Relaxed structures: Pnma SrRuO3(100) on F-43m BP(110)

1 cell of SrRuO3(100) on 3 of BP(110), with [001] along [1-1-2]; the film is strained by −0.1% and −0.4% in the plane and +0.3% along its normal. The learned potential PET-MAD placed the film on the substrate, for up to three pairs of terminations. DFT then relaxed up to 6 Å on each side of the interface, with the rest of the substrate held and the rest of the film rigid, and the same atoms of each slab alone.

The interface (42 B, 30 O, 42 P, 10 Ru and 10 Sr atoms), relaxed in r2SCAN+rVV10:
134
Lattice="3.201 4.527 0 -6.4021 4.527 0 0 0 50.4" pbc="T T F"
P 0 1.087 7.144
P -3.201 5.614 7.144
P 0 5.614 7.144
B -1.599 2.029 7.614
B -4.801 6.556 7.614
B -1.599 6.556 7.614
B 0 0.004 8.862
P -4.801 3.427 8.885
P -1.6 3.427 8.885
P 1.601 3.427 8.885
B -3.201 4.531 8.862
B 0 4.531 8.862
P 0.001 1.128 10.482
B -1.599 2.262 10.495
P -3.2 5.655 10.482
P 0.001 5.655 10.482
B -4.801 6.789 10.495
B -1.6 6.789 10.495
B 0 0 12.089
P -4.802 3.395 12.089
P -1.601 3.395 12.089
P 1.601 3.395 12.089
B -3.201 4.527 12.089
B 0 4.527 12.089
P 0 1.132 13.689
B -1.6 2.264 13.689
B 1.6 2.263 13.689
P -3.201 5.659 13.689
P 0 5.659 13.689
B -1.601 6.79 13.689
B 0 0 15.29
P -4.802 3.395 15.29
P -1.601 3.395 15.29
P 1.601 3.395 15.29
B -3.201 4.527 15.29
B 0 4.527 15.29
P 0 1.132 16.89
B -1.6 2.264 16.89
B 1.6 2.263 16.89
P -3.201 5.659 16.89
P 0 5.659 16.89
B -1.601 6.79 16.89
B 0 0 18.491
P -4.802 3.395 18.491
P -1.601 3.395 18.491
P 1.601 3.395 18.491
B -3.201 4.527 18.491
B 0 4.527 18.491
P 0 1.132 20.091
B -1.6 2.264 20.091
B 1.6 2.263 20.091
P -3.201 5.659 20.091
P 0 5.659 20.091
B -1.601 6.79 20.091
B 0 0 21.692
P -4.802 3.395 21.692
P -1.601 3.395 21.692
P 1.601 3.395 21.692
B -3.201 4.527 21.692
B 0 4.527 21.692
P -0.003 1.142 23.301
B -1.605 2.271 23.307
B 1.6 2.275 23.312
P -3.201 5.674 23.287
P -0.004 5.664 23.289
B -1.602 6.802 23.277
B 0.003 0.028 24.912
P -4.8 3.418 24.859
P -1.608 3.41 24.925
P 1.6 3.425 24.924
B -3.208 4.548 24.886
B -0.001 4.529 24.884
B -1.578 6.786 26.411
P 0.004 1.169 26.526
B -1.618 2.235 26.519
P 0.002 5.652 26.465
P -3.214 5.759 26.477
B 1.585 2.343 26.575
B -3.216 4.381 27.743
P -4.787 3.39 27.958
P -1.651 3.426 28.137
B -0.097 4.608 28.131
B -6.313 4.619 28.177
P 1.611 3.449 28.256
O -0.403 5.428 29.268
O 0.287 0.784 29.401
O -3.273 5.651 30.221
Ru 1.467 2.167 30.32
Ru -1.641 4.374 30.414
O -0.147 3.165 30.801
Sr 1.497 5.631 30.764
Sr -1.745 7.808 30.802
O 2.358 3.448 31.768
O -2.695 3.412 31.923
O -0.946 5.571 31.958
O -5.431 5.544 32.139
O -1.571 1.226 33.301
Sr -0.086 3.3 33.263
Ru 3.123 4.427 33.32
Ru -0.13 6.699 33.329
Sr -3.275 5.539 33.362
O -1.855 7.631 33.472
O 2.019 3.291 34.562
O -0.751 5.332 34.628
O -2.705 3.329 34.82
O -5.675 5.326 34.903
Sr 1.505 5.561 35.982
Ru 1.516 2.181 36.106
O -0.261 3.063 36.126
Ru -1.685 4.445 36.106
O -3.109 5.826 36.086
Sr -1.675 7.855 36.23
O 2.225 3.574 37.33
O -0.608 5.578 37.33
O -2.576 3.574 37.655
O -5.41 5.578 37.655
Sr -0.074 3.328 38.755
O -1.508 1.3 38.9
Ru 3.116 4.445 38.879
Ru -0.084 6.708 38.879
O -1.862 7.59 38.859
Sr -3.296 5.561 39.003
O 2.039 3.311 40.104
O -0.794 5.315 40.104
O -2.762 3.311 40.428
O -5.596 5.315 40.428
Sr 1.505 5.561 41.529
O -3.109 5.826 41.633
Ru 1.516 2.181 41.653
O -0.261 3.063 41.673
Ru -1.685 4.445 41.653
Sr -1.675 7.855 41.777
O 2.225 3.574 42.878
O -2.576 3.574 43.202

The strained slab of Pnma SrRuO3(100) alone (30 O, 10 Ru and 10 Sr atoms), relaxed in r2SCAN+rVV10:
50
Lattice="3.201 4.527 0 -6.4021 4.527 0 0 0 28" pbc="T T F"
O -0.81 5.84 7.278
O 0.553 0.905 7.378
Ru -1.699 4.641 8.33
Ru 1.384 2.193 8.377
O -0.256 3.292 8.374
Sr 1.423 5.72 8.416
O -3.28 5.807 8.438
Sr -1.779 7.924 8.498
O 2.234 3.66 9.59
O -2.694 3.398 9.696
O -0.847 5.536 9.955
O -5.54 5.714 10.12
Sr -0.134 3.396 11.099
Ru 3.061 4.503 11.237
Sr -3.305 5.595 11.246
Ru -0.139 6.777 11.228
O -1.888 7.704 11.196
O -1.591 1.33 11.253
O 1.99 3.312 12.428
O -0.774 5.447 12.556
O -2.74 3.468 12.687
O -5.681 5.347 12.819
Sr 1.472 5.619 13.876
Ru 1.482 2.239 14
O -0.295 3.12 14.02
Ru -1.718 4.502 14
O -3.142 5.884 13.98
Sr -1.708 7.912 14.124
O 2.192 3.632 15.225
O -0.641 5.636 15.225
O -2.61 3.632 15.549
O -5.443 5.636 15.549
Sr -0.108 3.385 16.65
O -1.542 1.357 16.794
Ru 3.083 4.502 16.774
Ru -0.118 6.766 16.774
O -1.895 7.647 16.753
Sr -3.33 5.619 16.898
O 2.006 3.369 17.998
O -0.828 5.372 17.998
O -2.796 3.369 18.323
O -5.629 5.372 18.323
Sr 1.472 5.619 19.423
Ru 1.482 2.239 19.547
Ru -1.718 4.502 19.547
O -3.142 5.884 19.527
O -0.295 3.12 19.568
Sr -1.708 7.912 19.671
O 2.192 3.632 20.772
O -2.61 3.632 21.096

The interface (42 B, 30 O, 42 P, 10 Ru and 10 Sr atoms), relaxed in r2SCAN+rVV10:
134
Lattice="3.201 4.527 0 -6.4021 4.527 0 0 0 50.4" pbc="T T F"
P 0 1.087 7.222
P -3.201 5.614 7.222
P 0 5.614 7.222
B -1.599 2.029 7.693
B -4.801 6.556 7.693
B -1.599 6.556 7.693
B 0 0.004 8.941
B -3.201 4.531 8.941
B 0 4.531 8.941
P -4.801 3.427 8.964
P -1.6 3.427 8.964
P 1.601 3.427 8.964
P 0.001 1.128 10.561
B -1.599 2.262 10.574
P -3.2 5.655 10.561
P 0.001 5.655 10.561
B -4.801 6.789 10.574
B -1.6 6.789 10.574
B 0 0 12.168
P -4.802 3.395 12.168
P -1.601 3.395 12.168
P 1.601 3.395 12.168
B -3.201 4.527 12.168
B 0 4.527 12.168
P 0 1.132 13.768
B -1.6 2.264 13.768
B 1.6 2.263 13.768
P -3.201 5.659 13.768
P 0 5.659 13.768
B -1.601 6.79 13.768
B 0 0 15.369
P -4.802 3.395 15.369
P -1.601 3.395 15.369
P 1.601 3.395 15.369
B -3.201 4.527 15.369
B 0 4.527 15.369
P 0 1.132 16.969
B -1.6 2.264 16.969
B 1.6 2.263 16.969
P -3.201 5.659 16.969
P 0 5.659 16.969
B -1.601 6.79 16.969
B 0 0 18.57
P -4.802 3.395 18.57
P -1.601 3.395 18.57
P 1.601 3.395 18.57
B -3.201 4.527 18.57
B 0 4.527 18.57
P 0 1.132 20.17
B -1.6 2.264 20.17
B 1.6 2.263 20.17
P -3.201 5.659 20.17
P 0 5.659 20.17
B -1.601 6.79 20.17
B 0 0 21.771
P -4.802 3.395 21.771
P -1.601 3.395 21.771
P 1.601 3.395 21.771
B -3.201 4.527 21.771
B 0 4.527 21.771
P 0.002 1.138 23.369
B -1.593 2.275 23.372
B 1.601 2.266 23.358
P -3.212 5.648 23.38
P 0.008 5.668 23.384
B -1.609 6.78 23.377
P -1.588 3.429 24.959
P 1.608 3.39 24.956
B -3.223 4.497 24.982
B 0.028 4.547 24.997
B 3.196 4.521 24.965
P -1.619 7.893 24.991
B -4.783 6.775 26.527
P -0.001 1.199 26.561
B -1.583 2.349 26.559
P -3.231 5.587 26.603
P 0.041 5.707 26.627
B -1.637 6.684 26.561
B -3.224 8.85 27.827
P 1.601 3.366 28.14
P -1.502 3.506 28.149
B 0.142 4.625 28.232
P -1.693 7.786 28.153
B -3.328 4.411 28.27
O -1.159 2.57 29.402
O -3.715 4.923 29.574
O -0.158 0.193 30.406
Ru 1.194 5.576 30.362
Ru -4.913 3.509 30.519
Sr 1.296 2.162 30.772
O -0.285 6.704 30.807
Sr -1.779 4.592 30.97
O 0.684 4.333 31.82
O -2.826 6.879 31.796
O -1.114 2.338 32.267
O -4.18 4.456 32.292
Sr 2.998 4.626 33.188
Ru -0.139 3.525 33.42
O -1.581 4.888 33.437
Ru -3.339 5.822 33.415
O 1.312 2.199 33.495
Sr -3.31 2.427 33.513
O 0.953 4.741 34.64
O -2.573 7.23 34.617
O -0.981 2.721 35.03
O -3.826 4.739 35.018
Sr 1.497 2.454 36.066
O 0.063 0.426 36.21
Ru -1.715 1.308 36.19
Ru -4.916 3.571 36.19
O -0.291 6.716 36.17
Sr -1.725 4.688 36.314
O 0.777 4.441 37.414
O -2.792 6.965 37.414
O -1.191 2.438 37.739
O -4.025 4.441 37.739
Sr -0.125 0.161 38.84
O -1.538 4.953 38.943
O 1.31 2.189 38.984
Ru -0.114 3.571 38.964
Ru -3.315 5.835 38.964
Sr -3.305 2.454 39.087
O 0.963 4.705 40.188
O -2.606 7.228 40.188
O -1.005 2.701 40.513
O -3.839 4.705 40.513
Sr 1.497 2.454 41.613
Ru -1.715 1.308 41.737
Ru -4.916 3.571 41.737
O -0.291 6.716 41.717
O 0.063 0.426 41.758
Sr -1.725 4.688 41.861
O 0.777 4.441 42.962
O -2.792 6.965 42.962

The strained slab of Pnma SrRuO3(100) alone (30 O, 10 Ru and 10 Sr atoms), relaxed in r2SCAN+rVV10:
50
Lattice="3.201 4.527 0 -6.4021 4.527 0 0 0 26.88" pbc="T T F"
O -0.783 2.758 6.789
O -3.821 4.907 6.789
O 0.03 0.34 7.843
Ru -1.601 1.475 7.797
Sr 1.525 2.454 7.753
Ru -4.759 3.708 7.797
O -0.177 6.838 7.901
Sr -1.648 4.757 8.003
O 0.821 4.529 9.043
O -2.687 7.009 9.043
O -0.994 2.551 9.554
O -3.946 4.639 9.554
Sr -0.017 0.274 10.447
O 1.461 2.364 10.732
Ru 0.019 3.724 10.675
O -1.419 5.081 10.668
Ru -3.178 5.985 10.675
Sr -3.177 2.596 10.772
O 1.112 4.908 11.876
O -2.426 7.41 11.876
O -0.833 2.9 12.27
O -3.672 4.907 12.27
Sr 1.662 2.649 13.316
Ru -1.549 1.502 13.44
O -3.327 2.384 13.42
Ru -4.75 3.766 13.44
O 0.228 0.62 13.46
Sr -1.56 4.882 13.564
O 0.942 4.636 14.665
O -2.626 7.159 14.665
O -1.026 2.632 14.989
O -3.859 4.636 14.989
Sr 0.041 0.355 16.09
O 1.475 2.384 16.234
Ru 0.051 3.766 16.214
O -1.373 5.147 16.193
Ru -3.15 6.029 16.214
Sr -3.139 2.649 16.338
O 1.128 4.899 17.438
O -2.44 7.422 17.438
O -0.84 2.895 17.763
O -3.673 4.899 17.763
Sr 1.662 2.649 18.863
O 0.228 0.62 19.008
Ru -1.549 1.502 18.987
O -3.327 2.384 18.967
Ru -4.75 3.766 18.987
Sr -1.56 4.882 19.111
O 0.942 4.636 20.212
O -2.626 7.159 20.212

The interface (42 B, 30 O, 42 P, 10 Ru and 10 Sr atoms), relaxed in r2SCAN+rVV10:
134
Lattice="3.201 4.527 0 -6.4021 4.527 0 0 0 50.4" pbc="T T F"
P 0 1.087 6.858
P -3.201 5.614 6.858
P 0 5.614 6.858
B -1.599 2.029 7.329
B -4.801 6.556 7.329
B -1.599 6.556 7.329
B 0 0.004 8.577
P -4.801 3.427 8.599
P -1.6 3.427 8.599
P 1.601 3.427 8.599
B -3.201 4.531 8.577
B 0 4.531 8.577
P 0.001 1.128 10.197
B -1.599 2.262 10.21
P -3.2 5.655 10.197
P 0.001 5.655 10.197
B -4.801 6.789 10.21
B -1.6 6.789 10.21
B 0 0 11.803
P -4.802 3.395 11.803
P -1.601 3.395 11.803
P 1.601 3.395 11.803
B -3.201 4.527 11.803
B 0 4.527 11.803
P 0 1.132 13.404
B -1.6 2.264 13.404
B 1.6 2.263 13.404
P -3.201 5.659 13.404
P 0 5.659 13.404
B -1.601 6.79 13.404
B 0 0 15.004
P -4.802 3.395 15.004
P -1.601 3.395 15.004
P 1.601 3.395 15.004
B -3.201 4.527 15.004
B 0 4.527 15.004
P 0 1.132 16.605
B -1.6 2.264 16.605
B 1.6 2.263 16.605
P -3.201 5.659 16.605
P 0 5.659 16.605
B -1.601 6.79 16.605
B 0 0 18.205
P -4.802 3.395 18.205
P -1.601 3.395 18.205
P 1.601 3.395 18.205
B -3.201 4.527 18.205
B 0 4.527 18.205
P 0 1.132 19.806
B -1.6 2.264 19.806
B 1.6 2.263 19.806
P -3.201 5.659 19.806
P 0 5.659 19.806
B -1.601 6.79 19.806
B 0 0 21.406
P -4.802 3.395 21.406
P -1.601 3.395 21.406
P 1.601 3.395 21.406
B -3.201 4.527 21.406
B 0 4.527 21.406
P 0.007 1.133 23.008
B -1.603 2.254 23.008
B 1.604 2.269 22.999
P -0.001 5.645 23.025
P -3.204 5.664 23
B -1.598 6.788 23.01
B 0.006 0.027 24.62
P -1.614 3.383 24.611
P 1.624 3.405 24.597
B -3.196 4.512 24.58
B 0.002 4.501 24.631
P -1.597 7.917 24.623
P 0.003 1.241 26.202
B -1.646 2.27 26.213
P -3.183 5.662 26.189
B -1.57 6.72 26.22
B -4.765 6.798 26.185
P 0.005 5.574 26.278
B -3.173 4.319 27.529
B -6.375 4.517 27.574
P -4.86 3.489 27.668
P 1.731 3.396 27.765
P -1.692 3.251 27.978
B 0.041 4.482 27.966
Ru -2.94 8.11 29.547
Ru 0.325 5.821 29.629
O -1.402 6.611 29.693
O 2.066 4.971 30.006
Sr 0.344 2.378 30.141
O -5.013 4.679 31.043
O -2.135 2.661 31.159
O -0.211 4.648 31.277
O -3.767 7.176 31.332
Sr -1.268 6.981 32.254
Ru -1.298 3.593 32.503
Ru -4.44 5.788 32.484
O 0.186 2.206 32.623
Sr 1.92 4.676 32.625
O -2.68 4.956 32.67
O -2.357 2.445 33.806
O -5.185 4.397 33.772
O -0.36 4.455 34.099
O -3.937 6.931 34.105
Sr -2.879 4.676 35.177
O 2.11 4.941 35.28
Ru 0.333 5.823 35.301
O -1.444 6.704 35.321
Ru -2.868 8.086 35.301
Sr 0.344 2.442 35.425
O -2.159 2.689 36.525
O -4.992 4.692 36.525
O -0.191 4.692 36.85
O -3.759 7.216 36.85
Sr -1.257 6.969 37.95
O 0.156 2.177 38.054
Ru -1.268 3.559 38.074
O -2.691 4.941 38.095
Ru -4.468 5.823 38.074
Sr 1.923 4.676 38.198
O -2.345 2.426 39.299
O -5.178 4.429 39.299
O -0.377 4.429 39.623
O -3.945 6.953 39.623
Sr -2.879 4.676 40.724
O 2.11 4.941 40.828
Ru 0.333 5.823 40.848
Ru -2.868 8.086 40.848
O -1.444 6.704 40.868
Sr 0.344 2.442 40.972
O -2.159 2.689 42.072
O -4.992 4.692 42.072
O -0.191 4.692 42.397
O -3.759 7.216 42.397
Sr -1.257 6.969 43.498

The strained slab of Pnma SrRuO3(100) alone (30 O, 10 Ru and 10 Sr atoms), relaxed in r2SCAN+rVV10:
50
Lattice="3.201 4.527 0 -6.4021 4.527 0 0 0 26.88" pbc="T T F"
O 1.997 4.687 6.267
O -1.437 6.621 6.412
Ru 0.257 5.692 6.587
Ru -2.877 7.908 6.587
Sr 0.282 2.261 6.899
O -2.072 2.493 7.811
O -5.117 4.646 7.811
O -0.205 4.484 8.092
O -3.863 7.071 8.092
Sr -1.273 6.852 9.162
Ru -1.312 3.445 9.324
Ru -4.473 5.68 9.324
O 0.14 2.06 9.374
O -2.72 4.807 9.41
Sr 1.89 4.534 9.521
O -2.399 2.28 10.565
O -5.208 4.267 10.565
O -0.402 4.298 10.905
O -3.972 6.823 10.905
Sr -2.905 4.544 12.001
O 2.084 4.809 12.105
Ru 0.306 5.691 12.125
O -1.471 6.573 12.146
Ru -2.895 7.954 12.125
Sr 0.317 2.311 12.249
O -2.185 2.557 13.35
O -5.019 4.561 13.35
O -0.217 4.561 13.674
O -3.786 7.084 13.674
Sr -1.283 6.838 14.775
O 0.13 2.046 14.879
Ru -1.294 3.427 14.899
O -2.718 4.809 14.919
Ru -4.495 5.691 14.899
Sr 1.896 4.544 15.023
O -2.371 2.294 16.123
O -5.205 4.298 16.123
O -0.403 4.298 16.448
O -3.972 6.821 16.448
Sr -2.905 4.544 17.549
O 2.084 4.809 17.652
Ru 0.306 5.691 17.673
O -1.471 6.573 17.693
Ru -2.895 7.954 17.673
Sr 0.317 2.311 17.797
O -2.185 2.557 18.897
O -5.019 4.561 18.897
O -0.217 4.561 19.222
O -3.786 7.084 19.222
Sr -1.283 6.838 20.322
